Relaxed surfaces of Sb2Te3 (R-3m)

Miller indices refer to the conventional cell with roughly a = 4.3 Å, c = 30.2 Å. A slab's termination, or an adsorbate's site, needn't be the most stable one. Unless it was free, the lattice is the bulk crystal's, which may come from another functional.

A (0001) slab (4 Sb and 6 Te atoms), relaxed in r2SCAN+rVV10:
10
Lattice="4.2838 0 0 -2.1419 3.7099 0 0 0 31.9601" pbc="T T F"
Te 0 0 7.142
Sb 2.142 1.237 8.827
Te 0 2.473 10.81
Sb 0 0 12.78
Te 2.142 1.237 14.484
Te 0 2.473 17.476
Sb 0 0 19.18
Te 2.142 1.237 21.15
Sb 0 2.473 23.133
Te 0 0 24.818

A (11-29) slab (12 Sb and 18 Te atoms), relaxed in r2SCAN+rVV10:
30
Lattice="7.4197 0 0 -1.2366 12.1676 0 0 0 24.9238" pbc="T T F"
Sb -0.085 10.634 7.456
Te 6.359 8.012 7.698
Te 0.164 3.339 7.912
Te 4.948 11.937 8.096
Sb 5.151 4.522 8.825
Sb 3.845 9.391 8.847
Te 3.77 2.125 9.596
Te 2.463 6.514 9.7
Te 1.265 10.76 9.983
Sb 1.351 3.553 10.427
Sb 0.047 8.106 10.603
Te 6.14 5.324 11.349
Te 4.864 9.599 11.488
Te 0.068 1.101 11.57
Sb 3.541 7.087 12.326
Sb 5.116 2.544 12.598
Te 3.792 0.031 13.436
Te 1.168 8.529 13.353
Te 2.516 4.307 13.575
Sb 1.189 1.524 14.321
Sb -0.114 6.078 14.496
Te 6.155 11.038 14.941
Te 6.194 3.117 15.224
Te 4.887 7.506 15.328
Sb 4.812 0.239 16.077
Sb 3.506 5.109 16.099
Te 2.472 9.861 16.828
Te 1.072 6.292 17.011
Te 2.297 1.618 17.226
Sb 0.085 11.164 17.468

A (11-29) slab (18 Sb and 27 Te atoms), relaxed in r2SCAN+rVV10:
45
Lattice="7.4197 0 0 -1.2366 12.1676 0 0 0 30.3804" pbc="T T F"
Sb -0.115 10.575 7.483
Te 6.346 7.948 7.784
Te 0.156 3.345 7.86
Te 4.935 11.889 8.128
Sb 5.226 4.524 8.78
Sb 3.848 9.346 8.956
Te 3.763 2.14 9.63
Te 2.448 6.488 9.676
Te 1.252 10.737 10.004
Sb 1.32 3.634 10.483
Sb 0.084 8.076 10.636
Te 6.153 5.264 11.381
Te 0.019 1.077 11.498
Te 4.887 9.549 11.582
Sb 4.96 2.483 12.396
Sb 3.583 6.972 12.385
Te 2.463 12.095 13.305
Te 2.477 4.208 13.366
Te 1.241 8.477 13.428
Sb 1.201 1.404 14.198
Sb 0.009 6.009 14.459
Te 6.169 11.02 15.116
Te 6.183 3.119 15.19
Te 4.961 7.385 15.264
Sb 4.938 0.228 15.922
Sb 3.746 4.833 16.183
Te 2.47 2.029 17.015
Te 2.469 9.928 16.952
Te 1.247 6.31 17.075
Sb -0.014 3.754 17.985
Sb 0.127 11.433 17.996
Te 6.243 8.855 18.799
Te 4.927 5.16 18.882
Te 6.213 0.973 18.999
Sb 3.626 10.328 19.744
Sb 3.627 2.603 19.897
Te 2.458 7.668 20.377
Te 1.262 11.917 20.705
Te 1.183 4.097 20.75
Sb -0.138 9.059 21.425
Sb 7.14 1.713 21.6
Te 6.195 6.516 22.252
Te 4.79 2.893 22.521
Te 4.783 10.457 22.596
Sb 3.825 7.83 22.897

A (12-32) slab (16 Sb and 24 Te atoms), relaxed in r2SCAN+rVV10:
40
Lattice="11.3338 0 0 -4.8574 10.3747 0 0 0 25.2554" pbc="T T F"
Te 9.596 3.671 7.227
Sb 0.557 1.987 7.588
Te -1.572 10.251 7.596
Sb 1.072 8.086 8.271
Te 3.442 6.504 8.424
Te 5.597 3.482 8.49
Te 5.69 10.192 8.769
Sb 7.999 2.05 8.852
Sb -3.161 8.565 9.233
Te -0.702 6.388 9.767
Sb 4.067 1.503 9.916
Te 1.603 3.242 9.935
Te 1.651 9.802 10.433
Sb 4.139 7.589 10.918
Te 6.567 6.121 11.234
Te 8.868 3.16 11.396
Sb -0.009 1.383 11.651
Te -2.469 9.688 11.768
Sb 0.112 7.658 12.182
Te 4.804 2.998 12.639
Te 2.482 5.987 12.617
Sb 7.174 1.327 13.073
Te 4.898 9.672 13.488
Sb 7.295 7.602 13.605
Te -1.582 5.825 13.859
Te 0.72 2.864 14.021
Sb 3.147 1.396 14.337
Te 0.777 9.558 14.823
Te 5.683 5.743 15.32
Sb 3.22 7.482 15.34
Te 7.988 2.597 15.488
Sb 10.447 0.42 16.022
Sb -0.713 6.935 16.404
Te -3.262 9.168 16.486
Te 3.844 2.481 16.832
Te 1.689 5.503 16.765
Sb 6.214 0.899 16.984
Sb 6.729 6.998 17.668
Te 4.001 9.109 17.659
Te -2.31 5.314 18.029

A (01-18) slab (12 Sb and 18 Te atoms), relaxed in r2SCAN+rVV10:
30
Lattice="4.2838 0 0 0 14.305 0 0 0 29.1868" pbc="T T F"
Te 0 4.694 7.204
Sb 2.142 6.86 7.61
Te 0 9.121 7.801
Sb 2.142 11.694 8.447
Te 0 13.607 8.626
Te 2.142 2.045 9.839
Sb 0 4.085 9.991
Te 2.142 6.496 10.426
Sb 0 8.859 10.721
Te 2.142 10.919 11.2
Te 0 13.94 12.53
Sb 2.142 1.784 12.879
Te 0 4.029 13.222
Sb 2.142 6.429 13.838
Te 0 8.447 13.931
Te 2.142 11.377 15.255
Sb 0 13.395 15.349
Te 2.142 1.49 15.964
Sb 0 3.735 16.307
Te 2.142 5.884 16.657
Te 0 8.905 17.986
Sb 2.142 10.965 18.466
Te 0 13.329 18.761
Sb 2.142 1.434 19.196
Te 0 3.474 19.348
Te 2.142 6.217 20.561
Sb 0 8.13 20.74
Te 2.142 10.703 21.386
Sb 0 12.964 21.577
Te 2.142 0.825 21.982

A (12-35) slab (16 Sb and 24 Te atoms), relaxed in r2SCAN+rVV10:
40
Lattice="10.6244 0 0 0.8636 11.3009 0 0 0 24.0562" pbc="T T F"
Te 9.807 4.873 7.105
Sb 1.504 7.446 7.341
Te 3.446 9.553 7.261
Te 5.641 0.195 7.509
Sb 7.481 2.406 7.522
Te 9.958 8.969 8.256
Te 2.507 2.303 8.444
Sb 8.088 6.619 8.517
Sb 0.9 0.004 8.658
Te 5.736 4.323 8.7
Sb 0.454 3.947 9.595
Te 2.378 6.3 9.806
Te 8.839 1.689 9.903
Sb 7.239 10.715 10.094
Te 5.538 8.426 10.233
Te 8.854 5.874 11.171
Sb 6.572 3.457 11.319
Sb 11.104 8.107 11.327
Te 2.48 10.412 11.345
Te 4.727 1.224 11.605
Te 1.58 3.166 12.451
Sb 10.359 0.933 12.737
Te 4.69 5.279 12.711
Sb 6.69 7.584 12.729
Te 8.941 9.817 12.886
Te 1.632 7.265 13.823
Sb 10.556 4.976 13.962
Te 8.092 2.701 14.154
Te 4.792 9.391 14.25
Sb 5.852 0.442 14.462
Te 0.57 0.067 15.356
Sb 5.406 4.385 15.399
Sb 9.706 9.071 15.539
Te 3.799 2.087 15.612
Te 7.836 6.722 15.8
Sb 9.449 1.984 16.535
Te 0.666 4.195 16.548
Sb 5.666 8.245 16.715
Te 3.724 6.137 16.795
Te 7.987 10.817 16.952

A (1 2 -3 14) slab (18 Sb and 27 Te atoms), relaxed in r2SCAN+rVV10:
45
Lattice="11.3338 0 0 0 12.2303 0 0 0 26.1086" pbc="T T F"
Te 0.15 5.267 7.305
Sb 9.263 6.92 7.84
Te 6.596 9.241 8.229
Te 7.42 4.826 8.455
Sb 5.051 6.979 8.929
Sb 3.802 11.156 9.048
Te 2.489 8.646 9.25
Te 1.53 0.586 9.468
Te 3.33 3.954 9.589
Sb 0.881 5.424 10.025
Sb 11.206 10.641 10.149
Te 9.814 7.576 10.533
Te 8.811 12.118 10.501
Te 10.573 3.169 10.927
Sb 7.348 9.707 11.001
Sb 8.126 4.83 11.233
Te 5.65 6.939 11.713
Te 4.846 11.271 11.708
Te 6.48 2.562 11.91
Sb 4.084 4.25 12.301
Sb 3.138 8.853 12.317
Te 0.759 10.581 12.892
Te 1.619 6.229 13.054
Te 2.479 1.876 13.216
Sb 0.1 3.604 13.792
Sb 10.488 8.207 13.807
Te 8.092 9.895 14.198
Te 9.726 1.186 14.401
Te 8.922 5.518 14.396
Sb 6.446 7.627 14.875
Sb 7.224 2.75 15.108
Te 3.999 9.288 15.181
Te 5.761 0.339 15.608
Te 4.758 4.881 15.576
Sb 3.366 1.816 15.96
Sb 2.357 7.033 16.084
Te 11.242 8.503 16.52
Te 1.708 11.871 16.641
Te 0.749 3.811 16.859
Sb 10.77 1.301 17.06
Sb 9.521 5.478 17.179
Te 7.152 7.631 17.654
Te 7.976 3.216 17.879
Sb 5.309 5.537 18.269
Te 3.088 7.19 18.803

A (1 2 -3 11) slab (18 Sb and 27 Te atoms), relaxed in r2SCAN+rVV10:
45
Lattice="11.3338 0 0 -4.0478 11.541 0 0 0 25.9224" pbc="T T F"
Te 0.143 5.678 7.331
Sb -2.084 7.372 7.711
Te 6.575 9.666 7.833
Sb 7.876 0.147 8.506
Te 7.425 5.325 8.51
Te 5.615 1.866 8.732
Sb 5.042 7.513 8.752
Te 2.488 9.224 8.945
Te 3.28 4.528 9.722
Sb -0.097 11.319 9.661
Te 1.527 1.214 9.884
Sb 0.876 6.075 10.022
Te -1.512 8.306 10.329
Sb 7.389 10.363 10.581
Te -0.774 3.932 11.129
Te 8.905 0.485 11.153
Sb 8.12 5.628 11.294
Te 5.632 7.73 11.544
Sb 3.145 9.711 11.979
Te 6.505 3.452 12.27
Sb 4.06 5.124 12.397
Te 0.781 11.51 12.399
Te 1.619 7.168 12.961
Te 2.457 2.826 13.524
Sb -0.822 9.213 13.525
Te -3.267 10.885 13.652
Sb 0.093 4.626 13.943
Te 8.94 6.606 14.378
Sb 6.452 8.708 14.628
Te 9.715 2.31 14.77
Te 4.013 10.405 14.793
Sb 7.183 3.973 15.341
Te 4.75 6.031 15.594
Sb 2.362 8.261 15.9
Te 5.759 1.582 16.038
Te -0.042 9.809 16.201
Sb 3.335 3.018 16.261
Te 0.75 5.113 16.977
Te 1.671 0.929 17.19
Sb -1.804 6.824 17.171
Sb -0.59 2.649 17.416
Te 7.147 9.012 17.412
Te 7.997 4.671 18.09
Sb 5.323 6.965 18.212
Te 3.095 8.659 18.592

A (12-38) slab (18 Sb and 27 Te atoms), relaxed in r2SCAN+rVV10:
45
Lattice="11.3338 0 0 3.2382 10.9883 0 0 0 25.5704" pbc="T T F"
Te 11.559 6.232 7.28
Te 6.596 10.133 7.425
Sb 9.241 7.838 7.533
Sb 0.58 1.202 7.916
Te 9.662 2.94 8.012
Te 7.402 5.883 8.536
Sb 5.042 8.083 8.549
Te 13.822 9.772 8.559
Sb 8.011 0.924 9.079
Te 5.599 2.387 9.106
Te 3.294 5.232 9.804
Sb 12.218 6.794 9.975
Sb 4.145 0.109 10.091
Te 9.804 8.993 10.062
Te 1.625 1.792 10.51
Te 10.583 4.74 11.291
Sb 8.13 6.422 11.279
Te 5.663 8.563 11.304
Sb 3.175 10.536 11.563
Te 8.872 1.359 11.809
Sb 4.072 6.047 12.42
Te 6.495 4.35 12.463
Te 12.953 8.125 12.785
Te 4.839 0.912 13.107
Sb 10.501 10.204 13.15
Te 2.462 3.904 13.762
Sb 11.397 5.715 14.008
Te 0.751 0.522 14.279
Te 8.909 7.687 14.267
Sb 6.442 9.829 14.291
Te 9.709 3.471 15.06
Sb 7.189 5.154 15.48
Te 4.768 7.258 15.508
Sb 13.688 9.457 15.595
Te 8.04 0.03 15.766
Te 5.734 2.875 16.464
Sb 3.322 4.338 16.491
Te 12.083 6.479 17.012
Sb 9.53 8.167 17.022
Te 7.17 10.367 17.035
Te 1.672 2.323 17.558
Sb 10.754 4.06 17.655
Sb 5.331 8.413 18.037
Te 7.976 6.118 18.145
Te 3.013 10.019 18.29

A (01-15) slab (10 Sb and 15 Te atoms), relaxed in r2SCAN+rVV10:
25
Lattice="4.2838 0 0 2.1419 12.0413 0 0 0 27.4853" pbc="T T F"
Te 2.142 8.934 7.238
Te 2.142 4.359 7.295
Sb 4.283 7.021 7.419
Sb 4.282 2.146 7.61
Te 4.282 11.969 7.708
Sb 2.14 4.725 10.25
Te 4.287 6.817 10.282
Te 4.283 2.353 10.453
Sb 4.283 12.014 10.585
Te 2.136 9.932 10.853
Te 2.14 5.022 13.362
Te 2.142 0.611 13.743
Sb 4.285 2.99 13.733
Sb 2.141 10.274 13.752
Te 4.285 8.242 14.124
Te 4.289 3.332 16.632
Sb 2.142 1.25 16.901
Te 2.143 10.911 17.033
Te 2.138 6.447 17.204
Sb 4.285 8.539 17.236
Te 2.143 1.295 19.777
Sb 2.144 11.118 19.876
Sb 2.142 6.243 20.066
Te 4.284 4.33 20.248
Te 4.284 8.905 20.19

A (10-14) slab (10 Sb and 15 Te atoms), relaxed in r2SCAN+rVV10:
25
Lattice="4.2838 0 0 0 11.4555 0 0 0 35.299" pbc="T T F"
Te 0 11.149 7.149
Sb 2.142 10.073 8.7
Te 2.142 0.78 10.569
Te 0 8.377 10.844
Sb 0 11.019 12.255
Sb 2.142 7.35 12.801
Te 0 2.251 13.824
Te 2.142 9.784 14.299
Te 0 6.145 14.7
Sb 2.142 1.373 15.695
Sb 0 8.513 16.312
Te 2.142 3.918 17.123
Te 0 0 17.649
Te 2.142 7.537 18.176
Sb 0 2.942 18.987
Sb 2.142 10.083 19.604
Te 0 5.311 20.599
Te 2.142 1.671 21
Te 0 9.204 21.475
Sb 2.142 4.106 22.498
Sb 0 0.436 23.044
Te 0 3.079 24.455
Te 2.142 10.675 24.73
Sb 2.142 1.382 26.599
Te 0 0.307 28.15

A (1 2 -3 14) slab (18 Sb and 27 Te atoms), relaxed in r2SCAN+rVV10:
45
Lattice="11.3338 0 0 0 12.2303 0 0 0 24.8003" pbc="T T F"
Te 10.098 8.079 7.44
Sb 11.173 10.633 7.388
Te 8.837 12.162 7.724
Te 10.699 3.288 7.858
Sb 7.332 9.824 8.279
Sb 8.273 4.734 8.355
Te 5.668 6.957 8.806
Te 4.933 11.348 8.752
Te 6.489 2.558 8.974
Sb 3.398 9.006 9.331
Sb 4.189 4.248 9.536
Te 1.612 6.162 9.99
Te 2.583 1.812 10.098
Te 0.821 10.623 10.1
Sb 10.597 8.131 10.441
Sb 0.173 3.364 10.528
Te 8.92 5.43 11.007
Te 8.093 9.782 11.033
Te 9.752 1.055 11.409
Sb 6.447 7.39 11.568
Sb 7.464 2.746 12.043
Te 3.979 9.076 12.109
Te 4.857 4.728 12.4
Te 5.735 0.38 12.691
Sb 2.251 6.71 12.758
Sb 3.268 2.066 13.233
Te 11.297 8.401 13.392
Te 0.795 4.026 13.794
Te 1.621 11.904 13.767
Sb 9.541 6.092 14.272
Sb 10.452 1.325 14.359
Te 7.132 7.644 14.703
Te 8.893 11.064 14.7
Te 8.103 3.294 14.81
Sb 5.525 5.208 15.264
Sb 6.317 0.45 15.469
Te 3.226 6.898 15.826
Te 4.046 2.499 15.994
Te 4.782 10.339 16.048
Sb 1.442 4.722 16.445
Sb 2.383 11.862 16.522
Te 10.349 6.168 16.943
Te 0.877 9.525 17.077
Te 10.951 1.377 17.36
Sb 9.876 11.054 17.413

A (1 2 -3 14) slab (28 Sb and 42 Te atoms), relaxed in r2SCAN+rVV10:
70
Lattice="11.3338 0 0 0 12.2303 0 0 0 30.7234" pbc="T T F"
Te 10.111 8.049 7.501
Sb 11.212 10.595 7.473
Te 10.726 3.208 7.738
Te 8.861 12.117 7.77
Sb 8.385 4.648 8.29
Sb 7.353 9.79 8.343
Te 5.683 6.935 8.734
Te 4.915 11.267 8.734
Te 6.526 2.521 8.879
Sb 3.439 8.912 9.385
Sb 4.24 4.397 9.537
Te 1.602 6.089 9.934
Te 2.534 1.738 10.092
Te 0.827 10.528 10.193
Sb 0.169 3.399 10.496
Sb 10.602 8.048 10.472
Te 8.938 5.312 11.005
Te 8.104 9.698 11.107
Te 9.751 0.963 11.321
Sb 6.476 7.301 11.593
Sb 7.396 2.589 11.801
Te 4.037 8.949 12.171
Te 4.87 4.597 12.293
Te 5.665 0.235 12.429
Sb 2.316 6.501 12.795
Sb 3.181 1.961 12.939
Te 0.022 8.252 13.482
Te 0.807 3.904 13.568
Te 1.624 11.767 13.69
Sb 10.419 1.281 14.185
Sb 9.716 5.946 14.265
Te 7.299 7.631 14.645
Te 8.077 3.161 14.724
Te 8.889 11.062 14.886
Sb 6.47 0.374 15.216
Sb 5.673 5.331 15.507
Te 3.254 6.874 15.837
Te 4.067 2.544 15.999
Te 4.844 10.305 16.078
Sb 1.724 4.424 16.538
Sb 2.427 11.989 16.459
Te 10.519 6.168 17.034
Te 0.002 1.801 17.156
Te 0.787 9.683 17.241
Sb 8.962 3.744 17.784
Sb 9.828 11.435 17.928
Te 6.478 5.47 18.295
Te 7.273 1.108 18.431
Te 8.106 8.987 18.552
Sb 4.747 3.116 18.922
Sb 5.668 10.634 19.13
Te 2.393 4.742 19.402
Te 4.04 8.237 19.617
Te 3.205 0.393 19.718
Sb 0.641 2.307 20.228
Sb 1.542 9.887 20.252
Te 11.316 7.408 20.53
Te 9.609 3.967 20.631
Te 10.541 11.846 20.789
Sb 7.903 1.308 21.187
Sb 8.704 9.024 21.339
Te 5.617 3.184 21.844
Te 7.228 6.668 21.99
Te 6.461 11 21.989
Sb 3.758 1.057 22.433
Sb 4.791 8.146 22.38
Te 1.418 2.497 22.985
Te 3.283 5.818 22.954
Sb 0.932 7.341 23.25
Te 2.033 9.887 23.222

A (1 1 -2 12) slab (14 Sb and 21 Te atoms), relaxed in r2SCAN+rVV10:
35
Lattice="7.4197 0 0 2.4732 13.4226 0 0 0 25.5651" pbc="T T F"
Te 7.504 4.871 7.244
Te 6.322 9.654 7.703
Sb 7.279 12.309 7.785
Sb 5.234 6.078 8.286
Te 2.427 0.098 8.571
Te 3.792 3.569 8.828
Sb 3.797 10.866 9.046
Te 2.451 7.942 9.361
Sb 1.263 4.883 9.877
Te 8.646 12.099 10.303
Sb 7.499 9.37 10.516
Te 7.427 2.293 10.572
Te 6.18 6.494 10.944
Sb 4.934 3.499 11.514
Te 4.867 10.718 11.656
Sb 3.575 8.073 12.101
Te 3.689 0.98 12.224
Te 2.473 5.22 12.783
Te 8.678 9.459 13.341
Sb 1.372 2.366 13.464
Te 2.553 13.144 13.909
Sb 7.432 6.94 14.052
Te 6.187 3.945 14.621
Sb 4.868 1.069 15.049
Te 4.94 8.146 14.994
Te 6.193 11.763 15.262
Sb 3.684 5.556 15.688
Te 2.495 2.497 16.205
Sb 3.623 12.995 16.519
Te 8.575 6.87 16.737
Te 2.519 10.341 16.994
Sb 7.132 4.362 17.279
Sb 7.561 11.553 17.78
Te 6.044 0.785 17.862
Te 4.862 5.569 18.321
